Relaxed point defects in BaMg4Ga (Pmma)

Each is one defect in a periodic cell, named by the atoms that it adds and removes. Nearby atoms may have rearranged, and its site needn't be the most stable one. Unless it was free, the lattice is the bulk crystal's, which may come from another functional.

One Ba vacancy (Ba7Ga8Mg32), relaxed in r2SCAN:
47
Lattice="-8.6421 0 8.2986 0 9.1393 -8.2986 -17.2843 18.2786 -16.5973" pbc="T T T"
Mg -17.296 18.279 -16.577
Mg -12.952 18.279 -16.577
Mg -17.257 22.803 -16.569
Mg -21.632 22.893 -16.569
Mg -15.124 20.475 -16.162
Mg -23.766 25.221 -16.162
Ga -10.752 18.279 -14.993
Ga -19.445 22.848 -14.965
Mg -9.231 15.994 -14.275
Mg -21.016 20.564 -14.275
Mg -12.44 16.077 -14.209
Mg -17.808 20.48 -14.209
Ba -23.766 22.831 -13.332
Ba -10.803 13.709 -11.573
Ba -19.439 18.279 -11.572
Mg -16.708 16.015 -10.72
Mg -13.54 16.015 -10.72
Mg -25.347 20.557 -10.589
Mg -22.184 20.557 -10.589
Ga -15.124 13.732 -9.953
Ga -23.766 18.279 -9.927
Mg -10.8 11.428 -8.638
Mg -19.442 15.99 -8.638
Mg -12.99 13.664 -8.271
Mg -17.245 18.279 -8.344
Mg -6.482 11.424 -8.008
Mg -15.124 15.994 -8.008
Ga -2.211 9.139 -6.694
Ga -10.803 13.709 -6.666
Mg -3.732 6.854 -5.976
Mg -9.231 11.424 -5.976
Mg -0.523 6.938 -5.911
Mg -12.44 11.341 -5.911
Ba -6.482 9.139 -5.035
Ba -15.124 13.726 -5.033
Ba -2.161 4.57 -3.275
Ba -10.809 9.139 -3.273
Mg -16.708 11.403 -2.421
Mg -13.54 11.403 -2.421
Mg -8.063 6.861 -2.29
Mg -4.9 6.861 -2.29
Ga -15.124 9.139 -1.765
Ga -6.482 4.547 -1.654
Mg -2.163 2.289 -0.339
Mg -10.805 6.85 -0.339
Mg -8.615 4.615 0.028
Mg -13.003 9.139 -0.046

One Mg vacancy (Ba8Ga8Mg31), relaxed in r2SCAN:
47
Lattice="-8.6421 0 8.2986 0 9.1393 -8.2986 -17.2843 18.2786 -16.5973" pbc="T T T"
Mg -16.629 20.563 -18.646
Mg -13.619 20.563 -18.646
Mg -17.222 18.273 -16.574
Mg -13.025 18.273 -16.574
Mg -23.766 25.103 -16.251
Ga -10.821 18.276 -14.984
Ga -19.427 22.851 -14.984
Mg -12.4 15.997 -14.264
Mg -9.205 15.99 -14.264
Mg -21.07 20.563 -14.335
Mg -18.011 20.563 -14.149
Ba -15.124 18.328 -13.377
Ba -23.766 22.823 -13.294
Ba -10.883 13.694 -11.561
Ba -19.525 18.294 -11.561
Mg -16.709 16.054 -10.665
Mg -13.539 16.054 -10.665
Ga -15.124 13.814 -9.975
Ga -23.766 18.173 -9.975
Mg -19.445 15.994 -8.663
Mg -10.841 11.424 -8.646
Mg -17.222 13.715 -8.275
Mg -13.025 13.715 -8.275
Mg -8.652 13.699 -8.322
Mg -17.294 18.288 -8.322
Mg -6.482 11.424 -7.959
Mg -15.124 16.024 -7.952
Ga -2.142 9.136 -6.686
Ga -10.821 13.712 -6.686
Mg -3.758 6.851 -5.965
Mg -0.563 6.858 -5.965
Mg -9.177 11.424 -6.037
Mg -12.237 11.424 -5.85
Ba -15.124 13.659 -5.078
Ba -6.482 9.165 -4.996
Ba -2.08 4.555 -3.262
Ba -10.723 9.154 -3.262
Mg -8.067 6.794 -2.366
Mg -4.896 6.794 -2.366
Mg -16.738 11.424 -2.343
Mg -13.509 11.424 -2.343
Ga -6.482 4.548 -1.66
Ga -15.124 9.161 -1.66
Mg -10.803 6.854 -0.364
Mg -2.122 2.285 -0.347
Mg -4.311 4.56 -0.023
Mg -12.953 9.149 -0.023

One Ga vacancy (Ba8Ga7Mg32), relaxed in r2SCAN:
47
Lattice="-8.6421 0 8.2986 0 9.1393 -8.2986 -17.2843 18.2786 -16.5973" pbc="T T T"
Mg -12.907 18.279 -16.591
Mg -17.331 22.731 -16.623
Mg -21.559 22.966 -16.623
Mg -15.124 20.479 -16.206
Mg -23.766 25.218 -16.206
Ga -10.599 18.279 -15.093
Ga -19.445 22.848 -14.963
Mg -9.158 15.968 -14.292
Mg -12.342 16.059 -14.34
Mg -17.905 20.498 -14.34
Mg -21.089 20.589 -14.292
Ba -23.766 22.961 -13.301
Ba -15.124 18.279 -13.129
Ba -10.803 13.709 -11.61
Ba -19.438 18.279 -11.628
Mg -16.724 15.928 -10.586
Mg -13.524 15.928 -10.586
Mg -25.365 20.544 -10.64
Mg -22.167 20.544 -10.64
Ga -15.124 13.667 -9.892
Ga -23.766 18.279 -9.939
Mg -10.674 11.374 -8.697
Mg -19.316 16.044 -8.697
Mg -0.056 9.139 -8.292
Mg -12.917 13.591 -8.324
Mg -6.482 11.621 -7.874
Mg -15.124 15.796 -7.874
Ga -2.364 9.139 -6.794
Ga -10.803 13.709 -6.664
Mg -3.805 6.829 -5.993
Mg -0.621 6.92 -6.042
Mg -12.342 11.359 -6.042
Mg -9.158 11.45 -5.993
Ba -6.482 9.139 -5.055
Ba -15.124 13.596 -5.002
Ba -2.161 4.57 -3.311
Ba -10.809 9.139 -3.33
Mg -8.081 6.874 -2.342
Mg -4.882 6.874 -2.342
Mg -16.724 11.49 -2.287
Mg -13.524 11.49 -2.287
Ga -6.482 4.612 -1.594
Mg -2.289 2.235 -0.399
Mg -10.932 6.905 -0.399
Mg -16.925 9.139 -0.193
Mg -13.322 9.139 -0.193
Mg -8.689 4.687 -0.026
